Relaxed crystal structures

AcO(NO3) (Pmmn), relaxed in r2SCANh:
{"group": "Pmmn", "origin": 2, "cell": {"a": 4.203, "b": 4.824, "c": 8.222}, "sites": [["Ac", "2a", 0.25, 0.25, 0.1362], ["N", "2a", 0.25, 0.25, 0.6273], ["O", "2a", 0.25, 0.25, 0.479], ["O", "2b", 0.25, 0.75, 0.0264], ["O", "4e", 0.25, 0.0275, 0.7055]]}

NaNO2 (Imm2), relaxed in r2SCANh:
{"group": "Imm2", "cell": {"a": 3.484, "b": 5.372, "c": 5.506}, "sites": [["Na", "2a", 0, 0, 0.587], ["N", "2a", 0, 0, 0.1223], ["O", "4d", 0, 0.1955, -0.0005]]}

Na3O(N3) (R-3m), relaxed in r2SCANh:
{"group": "R-3m", "cell": {"a": 6.239, "c": 8.697}, "sites": [["O", "3a", 0, 0, 0], ["Na", "9d", 0.5, 0, 0.5], ["N", "3b", 0, 0, 0.5], ["N", "6c", 0, 0, 0.3656]]}

Li3O(N3) (R3m), relaxed in r2SCANh:
{"group": "R3m", "cell": {"a": 3.262, "c": 23.748}, "sites": [["O", "3a", 0, 0, 0], ["Li", "3a", 0, 0, 0.0791], ["Li", "3a", 0, 0, 0.3497], ["Li", "3a", 0, 0, 0.6279], ["N", "3a", 0, 0, 0.4446], ["N", "3a", 0, 0, 0.495], ["N", "3a", 0, 0, 0.5429]]}

AcO(N3) (P4/nmm), relaxed in r2SCANh:
{"group": "P4/nmm", "origin": 2, "cell": {"a": 4.188, "c": 8.858}, "sites": [["O", "2a", 0.75, 0.25, 0], ["Ac", "2c", 0.25, 0.25, 0.1452], ["N", "2c", 0.25, 0.25, 0.4539], ["N", "2c", 0.25, 0.25, 0.5836], ["N", "2c", 0.25, 0.25, 0.7173]]}

Ac3O4(N3) (R-3m), relaxed in r2SCANh:
{"group": "R-3m", "cell": {"a": 4.176, "c": 37.838}, "sites": [["Ac", "3a", 0, 0, 0], ["Ac", "6c", 0, 0, 0.2477], ["O", "6c", 0, 0, 0.3079], ["O", "6c", 0, 0, 0.0756], ["N", "3b", 0, 0, 0.5], ["N", "6c", 0, 0, 0.4691]]}

Ac3O4(N3) (Cmmm), relaxed in r2SCANh:
{"group": "Cmmm", "cell": {"a": 6.037, "b": 6.123, "c": 9.847}, "sites": [["Ac", "2a", 0, 0, 0], ["Ac", "4l", 0, 0.5, 0.2626], ["O", "8m", 0.25, 0.25, 0.1559], ["N", "2d", 0, 0, 0.5], ["N", "4h", 0.1938, 0, 0.5]]}

YAc2O4(N3) (Cmmm), relaxed in r2SCANh:
{"group": "Cmmm", "cell": {"a": 5.837, "b": 5.882, "c": 9.728}, "sites": [["Y", "2a", 0, 0, 0], ["Ac", "4l", 0, 0.5, 0.254], ["O", "8m", 0.25, 0.25, 0.1392], ["N", "2d", 0, 0, 0.5], ["N", "4h", 0.2004, 0, 0.5]]}

CsNO2 (Amm2), relaxed in r2SCANh:
{"group": "Amm2", "cell": {"a": 3.861, "b": 7.027, "c": 6.021}, "sites": [["Cs", "2a", 0, 0, 0], ["N", "2b", 0.5, 0, 0.5159], ["O", "4e", 0.5, 0.1499, 0.4041]]}

KNO (P-1), relaxed in r2SCANh:
{"group": "P-1", "cell": {"a": 4.04, "b": 3.874, "c": 6.479, "alpha": 106.31, "beta": 103.64, "gamma": 89.92}, "sites": [["K", "2i", 0.6641, 0.6422, 0.2855], ["N", "2i", 0.125, 0.1065, 0.0607], ["O", "2i", 0.1634, 0.1459, 0.2782]]}

K3N2O2(N3) (P-1), relaxed in r2SCAN:
{"group": "P-1", "cell": {"a": 7.847, "b": 4.142, "c": 6.276, "alpha": 105.6, "beta": 113, "gamma": 100.76}, "sites": [["K", "1a", 0, 0, 0], ["K", "2i", 0.6433, 0.9169, 0.2704], ["O", "2i", 0.3984, 0.2949, 0.1847], ["N", "2i", 0.4115, 0.4201, 0.4137], ["N", "1g", 0, 0.5, 0.5], ["N", "2i", 0.9536, 0.5769, 0.3228]]}

NaNO (P-1), relaxed in r2SCANh:
{"group": "P-1", "cell": {"a": 3.491, "b": 3.486, "c": 5.974, "alpha": 103.68, "beta": 101.19, "gamma": 92.72}, "sites": [["Na", "2i", 0.6691, 0.6542, 0.2982], ["N", "2i", 0.1316, 0.1292, 0.0637], ["O", "2i", 0.1713, 0.1443, 0.295]]}

AcO(N3) (I4/mmm), relaxed in r2SCANh:
{"group": "I4/mmm", "cell": {"a": 4.367, "c": 17.02}, "sites": [["Ac", "4e", 0, 0, 0.177], ["O", "4d", 0, 0.5, 0.25], ["N", "4c", 0, 0.5, 0], ["N", "8g", 0, 0.5, 0.0685]]}

K3O(N3) (Cmmm), relaxed in r2SCANh:
{"group": "Cmmm", "cell": {"a": 6.684, "b": 8.18, "c": 5.111}, "sites": [["K", "2a", 0, 0, 0], ["K", "4f", 0.25, 0.25, 0.5], ["O", "2d", 0, 0, 0.5], ["N", "2b", 0.5, 0, 0], ["N", "4i", 0, 0.3566, 0]]}

KNO (P21/c), relaxed in r2SCANh:
{"group": "P2_1/c", "cell": {"a": 6.359, "b": 5.596, "c": 5.581, "beta": 109.95}, "sites": [["K", "4e", 0.2823, 0.9803, 0.6664], ["N", "4e", 0.0595, 0.0743, 0.079], ["O", "4e", 0.2783, 0.02, 0.1592]]}

KNO (Cmce), relaxed in r2SCANh:
{"group": "Cmce", "cell": {"a": 7.255, "b": 8.022, "c": 7.682}, "sites": [["K", "8e", 0.25, 0.3086, 0.25], ["N", "8f", 0, 0.0514, 0.0628], ["O", "8f", 0, 0.2106, 0.0107]]}

KNO (C2/m), relaxed in r2SCANh:
{"group": "C2/m", "cell": {"a": 9.128, "b": 6.305, "c": 6.601, "beta": 93.12}, "sites": [["K", "2a", 0, 0, 0], ["K", "2c", 0, 0, 0.5], ["K", "4i", 0.1447, 0.5, 0.6954], ["O", "8j", 0.1162, 0.2965, 0.283], ["N", "8j", 0.2357, 0.3997, 0.2308]]}
